Relaxed structures from a DFT study of As on Si's site at the Lomer edge dislocation in Si (Fd-3m)

They can include metastable forms and reference structures, such as a clean host or a free molecule. Learned potentials proposed many of the starting structures, and made any amorphous part.

The defect in the dipole's cell (AsSi559, net moment 1 μB), relaxed in r2SCAN:
560
Lattice="19.118 -19.3038 -1.9265 19.1181 19.3038 1.9234 0 0 15.3992" pbc="T T T"
Si 19.197 -17.25 -0.001
Si 21.215 -15.867 -0.002
Si 17.388 -15.841 -0.001
Si 15.895 -11.678 -0.001
Si 19.63 -11.739 -0.001
Si 23.472 -11.734 -0.002
Si 12.125 -11.551 -0.001
Si 25.452 -10.37 -0.002
Si 10.194 -10.285 -0.001
Si 14.052 -10.29 -0.001
Si 17.786 -10.318 -0.001
Si 21.555 -10.346 -0.002
Si 8.275 -6.468 0
Si 12.119 -6.468 -0.001
Si 15.831 -6.307 -0.001
Si 19.536 -6.195 -0.001
Si 23.398 -6.169 -0.001
Si 27.35 -6.04 -0.001
Si 31.272 -6.037 -0.002
Si 10.197 -5.235 -0.001
Si 6.491 -5.02 -0.001
Si 13.903 -5.019 -0.001
Si 17.585 -4.814 -0.001
Si 21.4 -4.805 -0.001
Si 25.291 -4.742 -0.001
Si 33.333 -4.74 -0.003
Si 29.311 -4.576 -0.003
Si 9.008 -1.242 -0.001
Si 11.391 -1.241 -0.001
Si 5.413 -0.765 0
Si 14.984 -0.763 -0.001
Si 1.54 -0.709 0
Si 18.849 -0.712 -0.001
Si 22.711 -0.679 0
Si 35.903 -0.668 -0.003
Si 26.638 -0.555 0.007
Si 31.963 -0.553 -0.002
Si 18.849 -18.593 1.924
Si 17.58 -14.486 1.924
Si 21.396 -14.496 1.923
Si 19.533 -13.107 1.923
Si 23.399 -13.136 1.923
Si 15.827 -12.991 1.924
Si 10.195 -9.006 1.925
Si 14.052 -9.006 1.924
Si 17.786 -8.982 1.924
Si 21.555 -8.955 1.924
Si 25.451 -8.935 1.923
Si 29.312 -8.928 1.923
Si 8.261 -7.743 1.925
Si 12.128 -7.743 1.924
Si 15.897 -7.62 1.924
Si 19.632 -7.562 1.924
Si 23.474 -7.57 1.924
Si 27.378 -7.485 1.923
Si 10.198 -3.99 1.924
Si 6.586 -3.719 1.924
Si 13.811 -3.717 1.924
Si 17.395 -3.458 1.924
Si 21.216 -3.437 1.924
Si 25.157 -3.346 1.924
Si 33.462 -3.343 1.923
Si 29.312 -3.116 1.923
Si 8.509 -2.475 1.924
Si 11.887 -2.475 1.924
Si 4.987 -2.097 1.925
Si 15.411 -2.096 1.923
Si 19.206 -2.054 1.923
Si 23.06 -2.027 1.924
Si 35.567 -2.021 1.922
Si 27.059 -1.906 1.923
Si 31.563 -1.9 1.923
Si 7.942 1.896 1.924
Si 12.452 1.896 1.924
Si 3.939 2.022 1.925
Si 16.448 2.025 1.923
Si 20.301 2.054 1.924
Si 24.083 2.086 1.923
Si 34.52 2.097 1.922
As 27.61 2.48 1.925
Si 31.005 2.47 1.923
Si 10.199 3.111 1.924
Si 6.046 3.342 1.924
Si 14.346 3.345 1.923
Si 18.29 3.439 1.923
Si 22.106 3.468 1.923
Si 32.927 3.727 1.923
Si 25.634 3.753 1.922
Si 29.348 4.014 1.924
Si 8.259 7.483 1.925
Si 12.129 7.484 1.924
Si 16.032 7.572 1.923
Si 19.872 7.566 1.923
Si 23.608 7.628 1.923
Si 27.377 7.759 1.923
Si 10.195 8.926 1.924
Si 14.055 8.935 1.924
Si 17.949 8.959 1.923
Si 21.716 8.988 1.923
Si 25.45 9.017 1.923
Si 23.681 12.997 1.923
Si 16.108 13.138 1.924
Si 19.975 13.11 1.924
Si 18.11 14.498 1.924
Si 21.927 14.489 1.923
Si 19.2 -17.249 3.849
Si 21.217 -15.867 3.848
Si 17.392 -15.841 3.849
Si 15.894 -11.679 3.849
Si 19.63 -11.739 3.849
Si 23.472 -11.734 3.848
Si 12.122 -11.557 3.848
Si 25.452 -10.37 3.848
Si 10.193 -10.288 3.849
Si 14.048 -10.295 3.847
Si 17.785 -10.318 3.849
Si 21.555 -10.346 3.848
Si 12.119 -6.468 3.849
Si 15.831 -6.307 3.849
Si 19.535 -6.195 3.849
Si 23.398 -6.169 3.849
Si 27.349 -6.04 3.849
Si 31.272 -6.037 3.848
Si 10.197 -5.236 3.849
Si 6.491 -5.02 3.849
Si 13.903 -5.019 3.849
Si 17.585 -4.814 3.849
Si 21.4 -4.806 3.849
Si 25.291 -4.742 3.849
Si 33.333 -4.741 3.848
Si 29.31 -4.576 3.85
Si 9.008 -1.243 3.849
Si 11.391 -1.241 3.849
Si 5.413 -0.765 3.85
Si 14.985 -0.763 3.849
Si 1.54 -0.709 3.85
Si 18.849 -0.712 3.849
Si 22.712 -0.678 3.848
Si 35.904 -0.669 3.848
Si 26.638 -0.555 3.84
Si 31.963 -0.553 3.847
Si 7.548 0.545 3.849
Si 12.849 0.548 3.849
Si 3.605 0.668 3.85
Si 16.789 0.676 3.848
Si 20.654 0.714 3.849
Si 34.097 0.766 3.849
Si 10.196 4.573 3.849
Si 6.173 4.74 3.849
Si 14.217 4.742 3.848
Si 18.105 4.807 3.848
Si 8.235 6.036 3.849
Si 12.157 6.038 3.849
Si 16.106 6.171 3.848
Si 19.965 6.201 3.848
Si 23.666 6.313 3.846
Si 27.384 6.485 3.847
Si 31.231 6.471 3.842
Si 17.951 10.35 3.849
Si 21.721 10.323 3.848
Si 25.455 10.299 3.849
Si 14.054 10.37 3.849
Si 16.033 11.736 3.849
Si 19.875 11.743 3.848
Si 23.61 11.685 3.848
Si 12.129 11.821 3.849
Si 22.118 15.845 3.849
Si 18.291 15.868 3.849
Si 20.308 17.251 3.848
Si 8.275 -6.469 3.85
Si 24.512 0.767 3.855
Si 28.132 1.209 3.897
Si 30.516 1.247 3.855
Si 21.915 4.817 3.851
Si 25.604 5.033 3.864
Si 33.016 5.025 3.85
Si 29.299 5.245 3.862
Si 18.85 -18.593 5.774
Si 17.581 -14.485 5.774
Si 21.397 -14.496 5.773
Si 19.534 -13.106 5.774
Si 23.399 -13.136 5.773
Si 15.828 -12.992 5.775
Si 10.195 -9.008 5.775
Si 14.05 -9.009 5.772
Si 17.786 -8.982 5.774
Si 21.555 -8.955 5.773
Si 25.451 -8.935 5.773
Si 29.312 -8.927 5.773
Si 8.262 -7.745 5.774
Si 12.128 -7.744 5.774
Si 15.896 -7.622 5.773
Si 19.632 -7.562 5.774
Si 23.474 -7.57 5.774
Si 27.378 -7.484 5.774
Si 10.198 -3.99 5.774
Si 6.586 -3.719 5.774
Si 13.812 -3.718 5.774
Si 17.395 -3.458 5.774
Si 21.217 -3.436 5.773
Si 25.162 -3.34 5.771
Si 33.462 -3.342 5.773
Si 29.31 -3.111 5.773
Si 8.509 -2.476 5.774
Si 11.888 -2.476 5.774
Si 4.987 -2.098 5.775
Si 15.411 -2.096 5.773
Si 19.206 -2.054 5.774
Si 23.061 -2.024 5.775
Si 35.568 -2.021 5.773
Si 27.061 -1.892 5.775
Si 31.564 -1.897 5.776
Si 7.943 1.896 5.774
Si 12.451 1.896 5.774
Si 3.94 2.022 5.775
Si 16.445 2.025 5.773
Si 20.295 2.055 5.774
Si 24.083 2.098 5.779
Si 34.523 2.099 5.774
Si 27.615 2.492 5.789
Si 31.003 2.482 5.783
Si 10.198 3.111 5.774
Si 6.047 3.342 5.774
Si 14.344 3.345 5.773
Si 18.286 3.438 5.773
Si 22.103 3.461 5.775
Si 25.682 3.717 5.779
Si 32.927 3.723 5.775
Si 29.313 3.994 5.782
Si 8.259 7.482 5.774
Si 12.129 7.484 5.774
Si 16.032 7.572 5.773
Si 19.872 7.566 5.773
Si 23.61 7.624 5.775
Si 27.377 7.753 5.777
Si 10.195 8.926 5.774
Si 14.055 8.935 5.774
Si 17.949 8.959 5.773
Si 21.718 8.985 5.772
Si 25.451 9.013 5.773
Si 23.681 12.997 5.773
Si 16.108 13.138 5.774
Si 19.975 13.11 5.773
Si 18.11 14.498 5.774
Si 21.927 14.489 5.773
Si 19.201 -17.249 7.698
Si 21.218 -15.867 7.698
Si 17.392 -15.841 7.698
Si 15.895 -11.678 7.699
Si 19.631 -11.739 7.699
Si 23.473 -11.734 7.698
Si 12.127 -11.552 7.699
Si 25.453 -10.37 7.698
Si 10.193 -10.29 7.699
Si 14.052 -10.291 7.699
Si 17.786 -10.318 7.699
Si 21.556 -10.345 7.699
Si 8.275 -6.47 7.699
Si 12.119 -6.469 7.698
Si 15.83 -6.309 7.699
Si 19.536 -6.194 7.698
Si 23.4 -6.166 7.697
Si 27.35 -6.038 7.698
Si 31.272 -6.036 7.697
Si 10.197 -5.236 7.699
Si 6.491 -5.021 7.699
Si 13.902 -5.02 7.699
Si 17.584 -4.815 7.699
Si 21.4 -4.805 7.698
Si 25.293 -4.738 7.698
Si 33.333 -4.74 7.698
Si 29.31 -4.574 7.699
Si 9.008 -1.243 7.699
Si 11.391 -1.241 7.699
Si 5.413 -0.765 7.7
Si 14.984 -0.763 7.698
Si 1.541 -0.709 7.7
Si 18.849 -0.712 7.699
Si 22.714 -0.675 7.7
Si 35.905 -0.667 7.697
Si 26.653 -0.548 7.7
Si 31.963 -0.546 7.699
Si 7.549 0.545 7.699
Si 12.848 0.548 7.698
Si 3.605 0.668 7.7
Si 16.788 0.676 7.698
Si 20.654 0.714 7.698
Si 24.517 0.764 7.701
Si 34.097 0.766 7.698
Si 28.119 1.234 7.703
Si 30.502 1.241 7.702
Si 10.196 4.573 7.699
Si 6.173 4.74 7.699
Si 14.216 4.742 7.698
Si 18.104 4.807 7.698
Si 21.916 4.818 7.699
Si 25.602 5.025 7.701
Si 33.017 5.026 7.7
Si 29.31 5.246 7.704
Si 8.235 6.036 7.699
Si 12.157 6.038 7.699
Si 16.106 6.171 7.698
Si 19.966 6.199 7.698
Si 23.671 6.309 7.699
Si 27.385 6.473 7.699
Si 31.234 6.474 7.699
Si 17.951 10.35 7.698
Si 21.722 10.321 7.697
Si 25.455 10.297 7.699
Si 14.054 10.37 7.699
Si 16.033 11.736 7.699
Si 19.876 11.742 7.698
Si 23.611 11.683 7.697
Si 12.129 11.821 7.699
Si 22.118 15.845 7.698
Si 18.292 15.868 7.699
Si 20.308 17.251 7.698
Si 18.85 -18.593 9.623
Si 17.581 -14.485 9.623
Si 21.397 -14.496 9.623
Si 19.534 -13.106 9.623
Si 23.399 -13.136 9.623
Si 15.828 -12.992 9.624
Si 10.195 -9.008 9.623
Si 14.05 -9.009 9.626
Si 17.786 -8.982 9.624
Si 21.556 -8.954 9.623
Si 25.451 -8.934 9.623
Si 29.312 -8.927 9.623
Si 8.262 -7.745 9.625
Si 12.128 -7.744 9.624
Si 15.896 -7.622 9.625
Si 19.633 -7.561 9.624
Si 23.476 -7.567 9.623
Si 27.378 -7.483 9.623
Si 10.198 -3.99 9.623
Si 6.586 -3.719 9.624
Si 13.811 -3.718 9.623
Si 17.395 -3.458 9.623
Si 21.217 -3.436 9.623
Si 25.161 -3.343 9.624
Si 33.461 -3.341 9.623
Si 29.309 -3.111 9.623
Si 8.509 -2.476 9.623
Si 11.887 -2.476 9.624
Si 4.987 -2.098 9.624
Si 15.411 -2.096 9.623
Si 19.206 -2.054 9.623
Si 23.06 -2.025 9.624
Si 35.568 -2.02 9.622
Si 27.057 -1.898 9.623
Si 31.564 -1.896 9.623
Si 7.943 1.896 9.624
Si 12.45 1.897 9.623
Si 3.941 2.022 9.624
Si 16.445 2.025 9.623
Si 20.296 2.056 9.623
Si 24.089 2.1 9.623
Si 34.523 2.1 9.622
Si 27.619 2.481 9.625
Si 31.001 2.48 9.623
Si 10.198 3.111 9.624
Si 6.047 3.342 9.624
Si 14.344 3.344 9.623
Si 18.286 3.438 9.622
Si 22.105 3.46 9.622
Si 25.691 3.717 9.622
Si 32.925 3.722 9.623
Si 29.31 3.992 9.623
Si 8.259 7.483 9.624
Si 12.129 7.484 9.624
Si 16.032 7.572 9.623
Si 19.871 7.567 9.622
Si 23.608 7.625 9.623
Si 27.377 7.751 9.623
Si 10.195 8.927 9.624
Si 14.054 8.935 9.624
Si 17.949 8.959 9.623
Si 21.718 8.986 9.622
Si 25.451 9.012 9.623
Si 23.681 12.996 9.622
Si 16.108 13.138 9.623
Si 19.975 13.109 9.623
Si 18.11 14.497 9.624
Si 21.927 14.489 9.623
Si 19.2 -17.249 11.548
Si 21.217 -15.867 11.548
Si 17.392 -15.841 11.547
Si 15.894 -11.679 11.548
Si 19.63 -11.739 11.548
Si 23.472 -11.734 11.548
Si 25.452 -10.37 11.548
Si 10.193 -10.288 11.549
Si 17.785 -10.318 11.549
Si 21.555 -10.345 11.548
Si 8.275 -6.469 11.549
Si 12.119 -6.468 11.548
Si 15.831 -6.306 11.549
Si 19.536 -6.194 11.549
Si 23.4 -6.166 11.55
Si 27.35 -6.038 11.549
Si 31.272 -6.036 11.548
Si 10.197 -5.236 11.549
Si 6.491 -5.02 11.549
Si 13.903 -5.019 11.548
Si 17.585 -4.813 11.548
Si 21.4 -4.805 11.548
Si 25.293 -4.738 11.55
Si 33.333 -4.74 11.547
Si 29.31 -4.574 11.547
Si 9.008 -1.243 11.548
Si 11.391 -1.241 11.549
Si 5.413 -0.765 11.549
Si 14.984 -0.763 11.548
Si 1.541 -0.709 11.549
Si 18.849 -0.712 11.548
Si 22.714 -0.675 11.548
Si 35.905 -0.667 11.546
Si 26.653 -0.548 11.546
Si 31.963 -0.546 11.546
Si 7.549 0.545 11.549
Si 12.848 0.548 11.548
Si 3.605 0.668 11.549
Si 16.788 0.676 11.547
Si 20.654 0.714 11.547
Si 24.517 0.764 11.545
Si 34.098 0.766 11.545
Si 28.12 1.234 11.546
Si 30.502 1.241 11.544
Si 10.196 4.573 11.549
Si 6.173 4.74 11.549
Si 14.216 4.742 11.548
Si 18.104 4.807 11.547
Si 21.916 4.818 11.546
Si 25.601 5.026 11.542
Si 33.017 5.026 11.546
Si 29.31 5.246 11.542
Si 8.235 6.036 11.549
Si 12.156 6.038 11.548
Si 16.106 6.171 11.548
Si 19.966 6.199 11.547
Si 23.67 6.31 11.547
Si 27.385 6.473 11.546
Si 31.234 6.475 11.547
Si 21.722 10.321 11.548
Si 25.455 10.297 11.547
Si 14.054 10.371 11.548
Si 17.951 10.35 11.548
Si 16.033 11.736 11.548
Si 19.876 11.742 11.548
Si 23.611 11.684 11.547
Si 12.129 11.822 11.549
Si 22.118 15.845 11.548
Si 18.291 15.868 11.548
Si 20.308 17.251 11.548
Si 12.122 -11.558 11.551
Si 14.048 -10.295 11.552
Si 18.848 -18.593 13.473
Si 17.58 -14.485 13.473
Si 21.396 -14.496 13.473
Si 19.533 -13.106 13.473
Si 23.399 -13.136 13.472
Si 15.828 -12.991 13.474
Si 10.195 -9.006 13.473
Si 14.052 -9.006 13.473
Si 17.786 -8.982 13.474
Si 21.555 -8.955 13.473
Si 25.451 -8.935 13.473
Si 29.312 -8.927 13.472
Si 8.261 -7.743 13.474
Si 12.128 -7.743 13.473
Si 15.897 -7.62 13.474
Si 19.633 -7.562 13.473
Si 23.474 -7.569 13.473
Si 27.378 -7.484 13.472
Si 10.198 -3.99 13.474
Si 6.586 -3.719 13.474
Si 13.812 -3.717 13.473
Si 17.395 -3.458 13.473
Si 21.217 -3.436 13.474
Si 25.162 -3.34 13.477
Si 33.462 -3.342 13.473
Si 29.31 -3.111 13.473
Si 8.509 -2.475 13.473
Si 11.888 -2.475 13.474
Si 4.987 -2.097 13.474
Si 15.411 -2.096 13.473
Si 19.206 -2.053 13.473
Si 23.061 -2.025 13.472
Si 35.568 -2.021 13.471
Si 27.061 -1.892 13.47
Si 31.564 -1.897 13.47
Si 7.943 1.896 13.474
Si 12.45 1.896 13.473
Si 3.94 2.022 13.474
Si 16.444 2.025 13.472
Si 20.294 2.055 13.472
Si 24.082 2.097 13.467
Si 34.523 2.1 13.47
Si 27.615 2.492 13.459
Si 31.003 2.482 13.463
Si 10.198 3.111 13.473
Si 6.047 3.342 13.474
Si 14.344 3.344 13.473
Si 18.286 3.438 13.472
Si 22.102 3.461 13.47
Si 25.681 3.717 13.464
Si 32.927 3.723 13.471
Si 29.313 3.994 13.463
Si 8.259 7.483 13.474
Si 12.129 7.484 13.473
Si 16.032 7.572 13.473
Si 19.872 7.566 13.471
Si 23.61 7.623 13.472
Si 27.377 7.754 13.467
Si 10.195 8.927 13.474
Si 14.055 8.935 13.473
Si 17.949 8.96 13.473
Si 21.719 8.985 13.473
Si 25.451 9.013 13.473
Si 23.681 12.997 13.472
Si 16.108 13.138 13.474
Si 19.975 13.11 13.473
Si 18.11 14.498 13.473
Si 21.927 14.489 13.473
Si 7.548 0.545 15.399
Si 12.849 0.548 15.398
Si 3.604 0.668 15.399
Si 16.789 0.676 15.397
Si 20.654 0.715 15.396
Si 24.511 0.766 15.391
Si 34.096 0.767 15.395
Si 28.131 1.21 15.351
Si 30.514 1.247 15.391
Si 10.196 4.573 15.398
Si 6.173 4.74 15.399
Si 14.217 4.742 15.398
Si 18.105 4.807 15.397
Si 21.915 4.817 15.394
Si 25.606 5.034 15.378
Si 33.017 5.025 15.395
Si 29.299 5.244 15.384
Si 8.235 6.036 15.399
Si 12.157 6.038 15.398
Si 16.106 6.171 15.398
Si 19.965 6.201 15.396
Si 23.666 6.311 15.401
Si 27.384 6.486 15.398
Si 31.231 6.47 15.403
Si 17.951 10.35 15.398
Si 21.721 10.323 15.397
Si 25.455 10.299 15.397
Si 14.054 10.37 15.398
Si 16.033 11.736 15.398
Si 19.875 11.743 15.398
Si 23.61 11.685 15.397
Si 12.129 11.821 15.398
Si 22.118 15.845 15.398
Si 18.291 15.868 15.398
Si 20.308 17.251 15.398
